Relaxed structures from a DFT study of these cases:
- a 2-atom Mn cluster on TiN(111), with a full layer of NH in the places of the next N
- a single Mn adatom on TiN(111), with a full layer of NH in the places of the next N
- a 3-atom Mn cluster on TiN(111), with a full layer of NH in the places of the next N
- a 4-atom Mn cluster on TiN(111), with a full layer of NH in the places of the next N
- a 5-atom Mn cluster on TiN(111), with a full layer of NH in the places of the next N
- a 6-atom Mn cluster on TiN(111), with a full layer of NH in the places of the next N

They can include metastable forms and reference structures, such as a clean host or a free molecule. Learned potentials proposed many of the starting structures, and made any amorphous part.

A slab (H12Mn3N48O12Ti48, net moment 4.8 μB), relaxed in RPBE with the first 48 atoms held:
123
Lattice="10.3475 0 0 -5.1737 8.9612 0 0 0 28.9" pbc="T T F"
O 1.725 0 2
O 6.898 0 2
O -0.862 1.494 2
O 4.311 1.494 2
O 1.725 2.987 2
O 6.898 2.987 2
O -0.862 4.481 2
O 4.311 4.481 2
O -3.449 5.974 2
O 1.725 5.974 2
O -0.862 7.468 2
O 4.311 7.468 2
Ti 3.449 0 2.95
Ti 8.623 0 2.95
Ti 0.862 1.494 2.95
Ti 6.036 1.494 2.95
Ti -1.725 2.987 2.95
Ti 3.449 2.987 2.95
Ti 0.862 4.481 2.95
Ti 6.036 4.481 2.95
Ti -1.725 5.974 2.95
Ti 3.449 5.974 2.95
Ti -4.312 7.468 2.95
Ti 0.862 7.468 2.95
N 0 0 4.17
N 5.174 0 4.17
N 2.587 1.494 4.17
N 7.761 1.494 4.17
N 0 2.987 4.17
N 5.174 2.987 4.17
N -2.587 4.481 4.17
N 2.587 4.481 4.17
N 0 5.974 4.17
N 5.174 5.974 4.17
N -2.587 7.468 4.17
N 2.587 7.468 4.17
Ti 1.725 0 5.389
Ti 6.898 0 5.389
Ti -0.862 1.494 5.389
Ti 4.311 1.494 5.389
Ti 1.725 2.987 5.389
Ti 6.898 2.987 5.389
Ti -0.862 4.481 5.389
Ti 4.311 4.481 5.389
Ti -3.449 5.974 5.389
Ti 1.725 5.974 5.389
Ti -0.862 7.468 5.389
Ti 4.311 7.468 5.389
N 8.625 0.004 6.647
N 0.858 1.494 6.647
N 6.036 1.494 6.64
N -1.728 2.994 6.644
N 3.444 2.98 6.644
N 0.862 4.481 6.64
N 6.031 4.48 6.646
N -1.722 5.978 6.646
N 3.451 5.971 6.646
N 0.871 7.468 6.644
N -1.723 8.958 6.646
N -4.312 7.468 6.655
Ti -0.004 0.007 7.916
Ti 2.575 1.475 7.896
Ti 7.753 1.513 7.891
Ti -0.013 3.003 7.891
Ti 5.16 2.972 7.89
Ti -2.598 4.5 7.895
Ti 2.581 4.464 7.889
Ti 0.02 5.979 7.89
Ti 5.171 5.968 7.916
Ti -2.58 7.468 7.916
Ti 2.609 7.469 7.896
Ti 0.017 8.958 7.889
N 6.904 0 9.12
N -0.867 1.502 9.127
N 4.309 1.491 9.119
N 1.722 2.982 9.12
N 6.898 2.993 9.121
N -0.867 4.484 9.121
N 4.307 4.474 9.128
N -3.453 5.981 9.144
N 1.728 5.975 9.119
N -0.854 7.468 9.128
N 4.319 7.468 9.145
N -3.453 8.955 9.145
Ti 3.481 0.047 10.334
Ti 8.578 0.001 10.345
Ti 0.884 1.533 10.345
Ti 6.063 4.432 10.334
Ti -1.696 5.926 10.334
Ti 3.393 5.971 10.334
Ti -4.312 7.469 10.303
Ti 6.038 1.493 10.352
Ti -1.709 2.96 10.357
Ti 3.465 3.014 10.353
Ti 0.862 4.479 10.352
Ti 0.832 7.468 10.353
N 7.762 1.503 11.494
N -0.009 2.991 11.494
N 5.165 2.984 11.492
N 2.587 4.47 11.491
N 0.007 5.98 11.492
N 0.01 8.956 11.491
N -0.024 0.041 11.636
N 2.563 1.446 11.633
N -2.62 4.539 11.635
N 2.64 7.465 11.633
N 5.142 5.923 11.651
N -2.527 7.47 11.651
H 4.714 5.106 12.12
H -1.605 7.433 12.12
H -0.469 0.812 12.16
H 2.903 2.046 12.395
H -2.281 3.95 12.406
H 1.951 7.471 12.395
H 5.187 0.102 12.508
H 7.665 1.458 12.51
H 5.26 2.921 12.508
H 0.078 3.052 12.51
H 2.493 4.52 12.508
H 0.014 5.867 12.508
Mn -3.506 6.073 12.829
Mn 4.386 7.425 12.83
Mn -3.45 8.876 12.83

A slab (H12Mn3N48O12Ti48, net moment 1.3 μB), relaxed in PBEsol with the first 48 atoms held:
123
Lattice="10.3475 0 0 -5.1737 8.9612 0 0 0 28.9" pbc="T T F"
O 1.725 0 2
O 6.898 0 2
O -0.862 1.494 2
O 4.311 1.494 2
O 1.725 2.987 2
O 6.898 2.987 2
O -0.862 4.481 2
O 4.311 4.481 2
O -3.449 5.974 2
O 1.725 5.974 2
O -0.862 7.468 2
O 4.311 7.468 2
Ti 3.449 0 2.95
Ti 8.623 0 2.95
Ti 0.862 1.494 2.95
Ti 6.036 1.494 2.95
Ti -1.725 2.987 2.95
Ti 3.449 2.987 2.95
Ti 0.862 4.481 2.95
Ti 6.036 4.481 2.95
Ti -1.725 5.974 2.95
Ti 3.449 5.974 2.95
Ti -4.312 7.468 2.95
Ti 0.862 7.468 2.95
N 0 0 4.17
N 5.174 0 4.17
N 2.587 1.494 4.17
N 7.761 1.494 4.17
N 0 2.987 4.17
N 5.174 2.987 4.17
N -2.587 4.481 4.17
N 2.587 4.481 4.17
N 0 5.974 4.17
N 5.174 5.974 4.17
N -2.587 7.468 4.17
N 2.587 7.468 4.17
Ti 1.725 0 5.389
Ti 6.898 0 5.389
Ti -0.862 1.494 5.389
Ti 4.311 1.494 5.389
Ti 1.725 2.987 5.389
Ti 6.898 2.987 5.389
Ti -0.862 4.481 5.389
Ti 4.311 4.481 5.389
Ti -3.449 5.974 5.389
Ti 1.725 5.974 5.389
Ti -0.862 7.468 5.389
Ti 4.311 7.468 5.389
N 3.455 0 6.596
N 8.617 0.008 6.596
N 0.858 1.502 6.596
N 6.034 1.493 6.597
N -1.731 2.999 6.601
N 3.442 2.977 6.601
N 0.864 4.482 6.597
N 6.032 4.474 6.596
N -1.717 5.975 6.596
N 3.446 5.969 6.596
N -4.311 7.468 6.6
N 0.875 7.468 6.601
Ti -0.023 0.04 7.799
Ti 2.569 1.468 7.835
Ti 7.754 1.504 7.81
Ti -0.006 2.998 7.81
Ti 5.166 2.982 7.812
Ti -2.604 4.51 7.837
Ti 2.588 4.477 7.811
Ti 5.156 5.94 7.801
Ti 0.008 5.979 7.812
Ti -2.548 7.466 7.801
Ti 2.618 7.471 7.835
Ti 0.002 8.958 7.811
N 1.725 0.005 8.982
N 6.929 0.008 9.025
N -0.884 1.532 9.029
N 4.299 1.461 9.026
N 1.702 2.965 9.025
N 6.875 3.01 9.024
N 4.292 4.445 9.036
N -0.87 4.512 9.024
N -3.448 5.972 8.996
N 1.759 5.968 9.026
N -0.822 7.467 9.036
N 4.307 7.47 8.982
Ti -4.316 7.476 9.97
Ti 6.035 1.493 10.226
Ti 3.425 2.942 10.216
Ti -1.748 3.028 10.206
Ti 0.864 4.481 10.226
Ti 0.913 7.467 10.216
Ti 8.638 0.065 10.263
Ti 0.799 1.513 10.263
Ti 5.984 4.455 10.252
Ti 3.469 5.919 10.26
Ti -1.676 6.006 10.252
Ti -1.687 8.917 10.26
N 7.727 1.554 11.319
N 5.14 2.928 11.319
N -0.035 3.047 11.318
N 2.556 4.424 11.317
N 0.068 5.974 11.319
N 0.065 8.959 11.317
N 2.519 1.38 11.443
N -2.647 4.585 11.439
N 2.72 7.47 11.443
N -0.218 0.377 11.789
N 4.969 5.606 11.793
N -2.165 7.461 11.794
Mn 4.65 7.479 12.062
Mn -3.628 8.673 12.062
Mn -3.604 6.243 12.166
H 5.218 0.059 12.339
H 7.693 1.52 12.342
H 2.815 1.85 12.311
H 5.204 2.929 12.342
H 0.011 3.058 12.342
H -2.376 4.116 12.317
H 2.514 4.473 12.339
H 0.035 5.919 12.342
H 2.164 7.448 12.311
H -0.602 1.043 12.484
H 4.559 4.93 12.461
H -1.375 7.478 12.461

A slab (H12Mn3N48O12Ti48, net moment 5.2 μB), relaxed in RPBE with the first 48 atoms held:
123
Lattice="10.3475 0 0 -5.1737 8.9612 0 0 0 28.9" pbc="T T F"
O 1.725 0 2
O 6.898 0 2
O -0.862 1.494 2
O 4.311 1.494 2
O 1.725 2.987 2
O 6.898 2.987 2
O -0.862 4.481 2
O 4.311 4.481 2
O -3.449 5.974 2
O 1.725 5.974 2
O -0.862 7.468 2
O 4.311 7.468 2
Ti 3.449 0 2.95
Ti 8.623 0 2.95
Ti 0.862 1.494 2.95
Ti 6.036 1.494 2.95
Ti -1.725 2.987 2.95
Ti 3.449 2.987 2.95
Ti 0.862 4.481 2.95
Ti 6.036 4.481 2.95
Ti -1.725 5.974 2.95
Ti 3.449 5.974 2.95
Ti -4.312 7.468 2.95
Ti 0.862 7.468 2.95
N 0 0 4.17
N 5.174 0 4.17
N 2.587 1.494 4.17
N 7.761 1.494 4.17
N 0 2.987 4.17
N 5.174 2.987 4.17
N -2.587 4.481 4.17
N 2.587 4.481 4.17
N 0 5.974 4.17
N 5.174 5.974 4.17
N -2.587 7.468 4.17
N 2.587 7.468 4.17
Ti 1.725 0 5.389
Ti 6.898 0 5.389
Ti -0.862 1.494 5.389
Ti 4.311 1.494 5.389
Ti 1.725 2.987 5.389
Ti 6.898 2.987 5.389
Ti -0.862 4.481 5.389
Ti 4.311 4.481 5.389
Ti -3.449 5.974 5.389
Ti 1.725 5.974 5.389
Ti -0.862 7.468 5.389
Ti 4.311 7.468 5.389
N 8.623 0.006 6.642
N 0.87 1.495 6.641
N 6.037 1.492 6.65
N -1.721 2.986 6.644
N 3.453 2.988 6.647
N 0.865 4.483 6.639
N 6.034 4.478 6.647
N -1.73 5.969 6.641
N 3.446 5.98 6.641
N 0.857 7.47 6.642
N 6.033 7.467 6.639
N -1.725 8.958 6.644
Ti 0.007 0.005 7.881
Ti 5.159 0 7.905
Ti 2.602 1.489 7.897
Ti 7.768 1.506 7.905
Ti 0.017 2.989 7.888
Ti 5.179 2.978 7.917
Ti 2.586 4.494 7.888
Ti 7.757 4.465 7.897
Ti -0.008 5.97 7.881
Ti 5.163 5.982 7.888
Ti -2.597 7.454 7.888
Ti 2.579 7.481 7.88
N 6.889 0.017 9.125
N -0.851 1.5 9.123
N 4.312 1.486 9.148
N 1.731 2.988 9.117
N 6.905 2.983 9.148
N -0.861 4.471 9.122
N 4.311 4.481 9.121
N 1.722 5.982 9.12
N 6.895 5.969 9.117
N -0.873 7.461 9.123
N 4.306 7.474 9.12
N -3.442 8.955 9.122
Ti 0.841 1.487 10.337
Ti 3.412 2.991 10.33
Ti 6.051 4.515 10.33
Ti -1.708 5.99 10.337
Ti 0.876 7.444 10.33
Ti 3.463 8.938 10.33
Ti 6.049 1.471 10.352
Ti -1.69 2.987 10.376
Ti 0.861 4.478 10.366
Ti 3.454 5.967 10.377
Ti -4.308 7.468 10.365
Ti -1.742 8.931 10.376
N -0.001 0.001 11.473
N 0.025 2.982 11.486
N 2.591 4.485 11.48
N 0 5.976 11.473
N 5.168 5.972 11.48
N -2.594 7.443 11.486
N 2.582 7.476 11.473
N 5.164 0.01 11.582
N 2.616 1.491 11.6
N 7.757 1.507 11.582
N 5.144 3.038 11.635
N 7.749 4.454 11.6
H 4.718 3.777 12.214
H 8.03 0.919 12.38
H 1.945 1.527 12.378
H -2.295 5.053 12.378
H 0.363 8.44 12.38
H -0.024 3.001 12.506
H 2.508 4.464 12.498
H 0.034 5.961 12.494
H 5.228 6.035 12.498
H 2.625 7.401 12.492
H -2.588 7.496 12.506
H 5.168 8.925 12.494
Mn 4.308 1.441 12.787
Mn 6.946 2.964 12.787
Mn 5.67 2.127 14.845

A slab (H12Mn3N48O12Ti48, net moment 0.4 μB), relaxed in PBEsol with the first 48 atoms held:
123
Lattice="10.3475 0 0 -5.1737 8.9612 0 0 0 28.9" pbc="T T F"
O 1.725 0 2
O 6.898 0 2
O -0.862 1.494 2
O 4.311 1.494 2
O 1.725 2.987 2
O 6.898 2.987 2
O -0.862 4.481 2
O 4.311 4.481 2
O -3.449 5.974 2
O 1.725 5.974 2
O -0.862 7.468 2
O 4.311 7.468 2
Ti 3.449 0 2.95
Ti 8.623 0 2.95
Ti 0.862 1.494 2.95
Ti 6.036 1.494 2.95
Ti -1.725 2.987 2.95
Ti 3.449 2.987 2.95
Ti 0.862 4.481 2.95
Ti 6.036 4.481 2.95
Ti -1.725 5.974 2.95
Ti 3.449 5.974 2.95
Ti -4.312 7.468 2.95
Ti 0.862 7.468 2.95
N 0 0 4.17
N 5.174 0 4.17
N 2.587 1.494 4.17
N 7.761 1.494 4.17
N 0 2.987 4.17
N 5.174 2.987 4.17
N -2.587 4.481 4.17
N 2.587 4.481 4.17
N 0 5.974 4.17
N 5.174 5.974 4.17
N -2.587 7.468 4.17
N 2.587 7.468 4.17
Ti 1.725 0 5.389
Ti 6.898 0 5.389
Ti -0.862 1.494 5.389
Ti 4.311 1.494 5.389
Ti 1.725 2.987 5.389
Ti 6.898 2.987 5.389
Ti -0.862 4.481 5.389
Ti 4.311 4.481 5.389
Ti -3.449 5.974 5.389
Ti 1.725 5.974 5.389
Ti -0.862 7.468 5.389
Ti 4.311 7.468 5.389
N 3.445 0 6.596
N 8.629 0.003 6.591
N 0.873 1.5 6.6
N 6.037 1.492 6.601
N -1.723 2.991 6.596
N 3.453 2.99 6.602
N 0.863 4.48 6.595
N 6.031 4.479 6.602
N -1.736 5.968 6.6
N 3.449 5.975 6.595
N -4.311 7.467 6.595
N 0.857 7.464 6.591
Ti 0.013 0.004 7.8
Ti 2.611 1.497 7.837
Ti 7.785 1.501 7.801
Ti -0.001 2.994 7.806
Ti 5.175 2.985 7.837
Ti 2.583 4.488 7.81
Ti 7.746 4.461 7.837
Ti -0.009 5.965 7.8
Ti 5.17 5.982 7.81
Ti -2.592 7.472 7.806
Ti 2.581 7.478 7.795
Ti -0.019 8.944 7.801
N 1.74 0.001 9.021
N -0.829 1.506 9.019
N 4.316 1.488 9.014
N 1.747 2.999 9.029
N 6.901 2.98 9.014
N -0.871 4.468 9.021
N 4.302 4.497 9.02
N 1.709 5.988 9.01
N 6.877 5.961 9.028
N -0.889 7.445 9.019
N 4.308 7.488 9.01
N 1.731 8.95 8.986
Ti 6.077 1.422 10.102
Ti 0.875 1.504 10.213
Ti 0.841 4.484 10.23
Ti -1.74 5.968 10.213
Ti 3.43 6.008 10.222
Ti 0.852 7.447 10.199
Ti -4.304 7.488 10.23
Ti 3.473 8.96 10.198
Ti -1.71 2.976 10.251
Ti 3.463 3.05 10.265
Ti 5.975 4.5 10.265
Ti -1.722 8.943 10.251
N 0.014 0.023 11.313
N 0.016 2.986 11.323
N 2.533 4.54 11.305
N -0.026 5.974 11.313
N 5.15 6.05 11.305
N -2.594 7.454 11.323
N 2.572 7.494 11.304
N 7.771 1.49 11.396
N -0.002 8.95 11.396
N 2.683 1.506 11.456
N 7.702 4.404 11.456
N 4.898 3.464 11.817
H 8.026 0.927 12.225
Mn 4.534 1.63 12.166
Mn 6.669 2.863 12.166
H 0.358 8.448 12.225
H 2.096 1.487 12.303
H -0.047 2.982 12.345
H 2.479 4.522 12.328
H -2.335 4.902 12.303
H 0.019 5.976 12.336
H 5.192 6.089 12.328
H 2.614 7.421 12.325
H -2.559 7.506 12.345
H 5.163 8.945 12.336
H 4.492 4.169 12.45
Mn 5.821 1.867 14.073

A slab (H12Mn4N48O12Ti48, net moment 0.5 μB), relaxed in r2SCAN+rVV10 with the first 48 atoms held:
124
Lattice="10.3475 0 0 -5.1737 8.9612 0 0 0 28.9" pbc="T T F"
O 1.725 0 2
O 6.898 0 2
O -0.862 1.494 2
O 4.311 1.494 2
O 1.725 2.987 2
O 6.898 2.987 2
O -0.862 4.481 2
O 4.311 4.481 2
O -3.449 5.974 2
O 1.725 5.974 2
O -0.862 7.468 2
O 4.311 7.468 2
Ti 3.449 0 2.95
Ti 8.623 0 2.95
Ti 0.862 1.494 2.95
Ti 6.036 1.494 2.95
Ti -1.725 2.987 2.95
Ti 3.449 2.987 2.95
Ti 0.862 4.481 2.95
Ti 6.036 4.481 2.95
Ti -1.725 5.974 2.95
Ti 3.449 5.974 2.95
Ti -4.312 7.468 2.95
Ti 0.862 7.468 2.95
N 0 0 4.17
N 5.174 0 4.17
N 2.587 1.494 4.17
N 7.761 1.494 4.17
N 0 2.987 4.17
N 5.174 2.987 4.17
N -2.587 4.481 4.17
N 2.587 4.481 4.17
N 0 5.974 4.17
N 5.174 5.974 4.17
N -2.587 7.468 4.17
N 2.587 7.468 4.17
Ti 1.725 0 5.389
Ti 6.898 0 5.389
Ti -0.862 1.494 5.389
Ti 4.311 1.494 5.389
Ti 1.725 2.987 5.389
Ti 6.898 2.987 5.389
Ti -0.862 4.481 5.389
Ti 4.311 4.481 5.389
Ti -3.449 5.974 5.389
Ti 1.725 5.974 5.389
Ti -0.862 7.468 5.389
Ti 4.311 7.468 5.389
N 8.624 0.005 6.617
N 0.858 1.496 6.617
N 6.036 1.493 6.61
N -1.73 2.996 6.614
N 3.445 2.981 6.612
N 0.862 4.484 6.61
N 6.032 4.481 6.616
N -1.72 5.979 6.619
N 3.451 5.971 6.616
N -4.31 7.468 6.624
N 0.871 7.468 6.615
N -1.719 8.958 6.62
Ti 2.579 1.477 7.846
Ti 7.753 1.514 7.842
Ti -0.014 3.005 7.839
Ti 5.161 2.973 7.838
Ti -2.596 4.502 7.846
Ti 2.581 4.463 7.841
Ti 0.021 5.981 7.849
Ti 2.609 7.469 7.846
Ti 0.022 8.957 7.848
Ti -0.001 0.008 7.866
Ti 5.173 5.971 7.866
Ti -2.579 7.471 7.869
N 1.724 2.988 9.049
N 6.897 2.989 9.048
N -0.865 1.503 9.054
N 4.309 1.49 9.052
N -0.864 4.487 9.053
N 4.308 4.474 9.054
N -3.45 5.981 9.075
N 1.729 5.978 9.054
N -0.85 7.469 9.061
N 4.32 7.469 9.073
N -3.45 8.958 9.076
N 1.728 8.96 9.054
Ti 8.572 0.007 10.238
Ti 0.886 1.549 10.234
Ti 6.057 4.431 10.235
Ti 3.398 5.972 10.239
Ti -4.308 7.471 10.211
Ti 3.477 0.037 10.253
Ti 6.037 1.494 10.274
Ti -1.708 2.963 10.263
Ti 3.466 3.017 10.264
Ti 0.863 4.485 10.275
Ti -1.697 5.943 10.253
Ti 0.838 7.471 10.278
N 7.767 1.501 11.378
N -0.008 2.989 11.378
N 5.165 2.988 11.378
N 2.593 4.475 11.378
N 0.004 5.981 11.384
N 0.005 8.956 11.385
N -0.016 0.042 11.502
N 2.562 1.456 11.49
N 7.735 4.521 11.488
N 5.157 5.933 11.501
N -2.579 7.469 11.532
N 2.67 7.469 11.514
H 9.849 0.793 12.011
H 4.677 5.182 12.015
H -1.722 7.47 12.098
H 2.91 2.04 12.254
H -2.266 3.935 12.253
H 1.991 7.469 12.279
H 5.173 0.089 12.398
H 7.672 1.449 12.39
H 5.25 2.93 12.39
H 0.074 3.039 12.391
H 2.498 4.52 12.39
H -0.002 5.883 12.397
Mn 1.664 0.035 12.718
Mn 6.838 5.942 12.717
Mn 4.426 7.468 12.718
Mn -3.613 7.468 14.801

A slab (H12Mn4N48O12Ti48, net moment 0.8 μB), relaxed in r2SCAN+rVV10 with the first 48 atoms held:
124
Lattice="10.3475 0 0 -5.1737 8.9612 0 0 0 28.9" pbc="T T F"
O 1.725 0 2
O 6.898 0 2
O -0.862 1.494 2
O 4.311 1.494 2
O 1.725 2.987 2
O 6.898 2.987 2
O -0.862 4.481 2
O 4.311 4.481 2
O -3.449 5.974 2
O 1.725 5.974 2
O -0.862 7.468 2
O 4.311 7.468 2
Ti 3.449 0 2.95
Ti 8.623 0 2.95
Ti 0.862 1.494 2.95
Ti 6.036 1.494 2.95
Ti -1.725 2.987 2.95
Ti 3.449 2.987 2.95
Ti 0.862 4.481 2.95
Ti 6.036 4.481 2.95
Ti -1.725 5.974 2.95
Ti 3.449 5.974 2.95
Ti -4.312 7.468 2.95
Ti 0.862 7.468 2.95
N 0 0 4.17
N 5.174 0 4.17
N 2.587 1.494 4.17
N 7.761 1.494 4.17
N 0 2.987 4.17
N 5.174 2.987 4.17
N -2.587 4.481 4.17
N 2.587 4.481 4.17
N 0 5.974 4.17
N 5.174 5.974 4.17
N -2.587 7.468 4.17
N 2.587 7.468 4.17
Ti 1.725 0 5.389
Ti 6.898 0 5.389
Ti -0.862 1.494 5.389
Ti 4.311 1.494 5.389
Ti 1.725 2.987 5.389
Ti 6.898 2.987 5.389
Ti -0.862 4.481 5.389
Ti 4.311 4.481 5.389
Ti -3.449 5.974 5.389
Ti 1.725 5.974 5.389
Ti -0.862 7.468 5.389
Ti 4.311 7.468 5.389
N 8.623 0.008 6.614
N 0.862 1.496 6.614
N 6.035 1.493 6.615
N -1.722 2.993 6.615
N 3.447 2.981 6.617
N 0.869 4.482 6.614
N 6.034 4.477 6.621
N -1.722 5.974 6.617
N 3.45 5.975 6.616
N 0.866 7.469 6.61
N 6.031 7.468 6.619
N -1.728 8.955 6.618
Ti 7.756 1.513 7.843
Ti 0.009 3 7.848
Ti 2.603 4.477 7.846
Ti 0.02 5.976 7.837
Ti 2.589 7.484 7.838
Ti 0 8.948 7.838
Ti 0.001 0.018 7.85
Ti 2.573 1.47 7.852
Ti 5.165 2.978 7.864
Ti -2.584 4.481 7.859
Ti 5.168 5.964 7.859
Ti -2.602 7.461 7.859
N -0.865 1.499 9.05
N 4.305 1.492 9.049
N 1.728 8.96 9.046
N 1.724 0.008 9.072
N 1.721 2.985 9.052
N 6.897 2.994 9.072
N -0.856 4.475 9.055
N 4.314 4.476 9.073
N 1.728 5.973 9.052
N 6.89 5.965 9.059
N -0.866 7.474 9.052
N 4.321 7.469 9.053
Ti 6.054 1.449 10.225
Ti 3.407 2.997 10.222
Ti 6.04 4.481 10.214
Ti -1.702 5.971 10.201
Ti 3.397 5.978 10.242
Ti -4.305 7.481 10.21
Ti 3.441 8.943 10.225
Ti 3.479 0.046 10.258
Ti 0.841 1.512 10.277
Ti -1.697 2.944 10.264
Ti 0.833 4.48 10.262
Ti 0.86 7.469 10.274
N 0 3.007 11.396
N -0.006 5.975 11.379
N 2.602 7.482 11.38
N -5.157 8.953 11.445
N -0.002 8.96 11.387
N 2.56 1.472 11.488
N 7.721 1.535 11.498
N 5.146 2.945 11.506
N -2.564 4.505 11.529
N 2.656 4.482 11.511
N 5.172 6.021 11.515
N -2.553 7.436 11.551
H 4.765 2.156 12.043
H 4.647 6.725 12.05
H -1.683 4.512 12.056
H -1.656 7.46 12.05
H 7.92 0.923 12.291
H 2.683 2.054 12.322
H 1.976 4.513 12.275
H 4.638 8.942 12.307
H 0.019 2.902 12.408
H 0.044 6.003 12.396
H 2.481 7.426 12.39
H 0.077 8.948 12.403
Mn 6.845 3.045 12.711
Mn 4.402 4.477 12.73
Mn -3.463 8.918 12.718
Mn 6.821 6.016 12.78

A slab (H12Mn4N48O12Ti48), relaxed in r2SCAN+rVV10 with the first 48 atoms held:
124
Lattice="10.3475 0 0 -5.1737 8.9612 0 0 0 28.9" pbc="T T F"
O 1.725 0 2
O 6.898 0 2
O -0.862 1.494 2
O 4.311 1.494 2
O 1.725 2.987 2
O 6.898 2.987 2
O -0.862 4.481 2
O 4.311 4.481 2
O -3.449 5.974 2
O 1.725 5.974 2
O -0.862 7.468 2
O 4.311 7.468 2
Ti 3.449 0 2.95
Ti 8.623 0 2.95
Ti 0.862 1.494 2.95
Ti 6.036 1.494 2.95
Ti -1.725 2.987 2.95
Ti 3.449 2.987 2.95
Ti 0.862 4.481 2.95
Ti 6.036 4.481 2.95
Ti -1.725 5.974 2.95
Ti 3.449 5.974 2.95
Ti -4.312 7.468 2.95
Ti 0.862 7.468 2.95
N 0 0 4.17
N 5.174 0 4.17
N 2.587 1.494 4.17
N 7.761 1.494 4.17
N 0 2.987 4.17
N 5.174 2.987 4.17
N -2.587 4.481 4.17
N 2.587 4.481 4.17
N 0 5.974 4.17
N 5.174 5.974 4.17
N -2.587 7.468 4.17
N 2.587 7.468 4.17
Ti 1.725 0 5.389
Ti 6.898 0 5.389
Ti -0.862 1.494 5.389
Ti 4.311 1.494 5.389
Ti 1.725 2.987 5.389
Ti 6.898 2.987 5.389
Ti -0.862 4.481 5.389
Ti 4.311 4.481 5.389
Ti -3.449 5.974 5.389
Ti 1.725 5.974 5.389
Ti -0.862 7.468 5.389
Ti 4.311 7.468 5.389
N 8.623 0.001 6.613
N 0.866 1.5 6.613
N 6.037 1.49 6.616
N -1.727 2.989 6.615
N 3.452 2.987 6.613
N 0.861 4.483 6.613
N 6.032 4.477 6.614
N -1.729 5.973 6.616
N 3.448 5.971 6.61
N -4.311 7.469 6.613
N 0.861 7.463 6.614
N -1.722 8.96 6.616
Ti 0.009 0.016 7.848
Ti 2.591 1.493 7.845
Ti -0.003 2.991 7.845
Ti 5.182 2.98 7.849
Ti 2.586 4.479 7.833
Ti -0.01 5.977 7.849
Ti 5.163 5.971 7.835
Ti 2.589 7.457 7.835
Ti 7.765 1.501 7.856
Ti 7.741 4.474 7.851
Ti -2.583 7.475 7.856
Ti 0.004 8.94 7.851
N 6.898 0.003 9.046
N 4.307 1.483 9.047
N -0.87 4.471 9.047
N -3.446 5.975 9.046
N 4.312 7.469 9.04
N 1.725 0.009 9.057
N -0.855 1.499 9.057
N 1.722 2.982 9.053
N 6.9 2.99 9.078
N 4.32 4.481 9.056
N 1.721 5.982 9.056
N -0.861 7.471 9.078
Ti 3.452 0.033 10.249
Ti 6.007 1.505 10.221
Ti -1.698 3.006 10.249
Ti 3.445 3.012 10.222
Ti 0.885 4.49 10.222
Ti -1.7 5.955 10.221
Ti 6.026 7.454 10.196
Ti 3.442 8.945 10.196
Ti 0.874 1.514 10.258
Ti 6.036 4.512 10.293
Ti 3.451 5.977 10.28
Ti 0.889 7.484 10.293
N 2.575 1.483 11.447
N -0.003 2.971 11.447
N 2.583 4.474 11.37
N 5.178 6.001 11.381
N 2.608 7.484 11.381
N 5.157 0.003 11.459
N 7.753 1.445 11.504
N 5.216 2.99 11.47
N -2.576 4.468 11.459
N -0.019 6.012 11.47
N -2.625 7.437 11.504
N 5.164 8.944 11.536
H 7.393 0.685 12.094
H -3.103 6.745 12.093
H 4.729 8.191 12.082
H 5.257 0.567 12.31
H 2.789 2.011 12.297
H 4.643 3.088 12.311
H 0.347 3.421 12.297
H -2.138 4.837 12.31
H 0.354 5.566 12.311
H 2.616 4.53 12.386
H 5.139 5.936 12.397
H 2.571 7.418 12.397
Mn 6.973 2.972 12.724
Mn -0.913 7.525 12.724
Mn 1.755 0.041 12.768
Mn -0.842 1.54 12.767
